Relaxed crystal structures

Na3AgS2 (R-3c), relaxed in r2SCAN:
{"group": "R-3c", "cell": {"a": 7.501, "c": 17.086}, "sites": [["Na", "18e", 0.2759, 0, 0.25], ["Ag", "6b", 0, 0, 0], ["S", "12c", 0, 0, 0.1367]]}

Na3AuTe2 (R-3c), relaxed in r2SCAN:
{"group": "R-3c", "cell": {"a": 8.405, "c": 18.358}, "sites": [["Na", "18e", 0.2998, 0, 0.25], ["Au", "6b", 0, 0, 0], ["Te", "12c", 0, 0, 0.1414]]}

Na3AgTe2 (R-3c), relaxed in r2SCAN:
{"group": "R-3c", "cell": {"a": 8.314, "c": 18.94}, "sites": [["Na", "18e", 0.2868, 0, 0.25], ["Ag", "6b", 0, 0, 0], ["Te", "12c", 0, 0, 0.1384]]}

Li3CuS2 (R-3c), relaxed in r2SCAN:
{"group": "R-3c", "cell": {"a": 6.618, "c": 15.402}, "sites": [["Li", "18e", 0.2743, 0, 0.25], ["Cu", "6b", 0, 0, 0], ["S", "12c", 0, 0, 0.137]]}
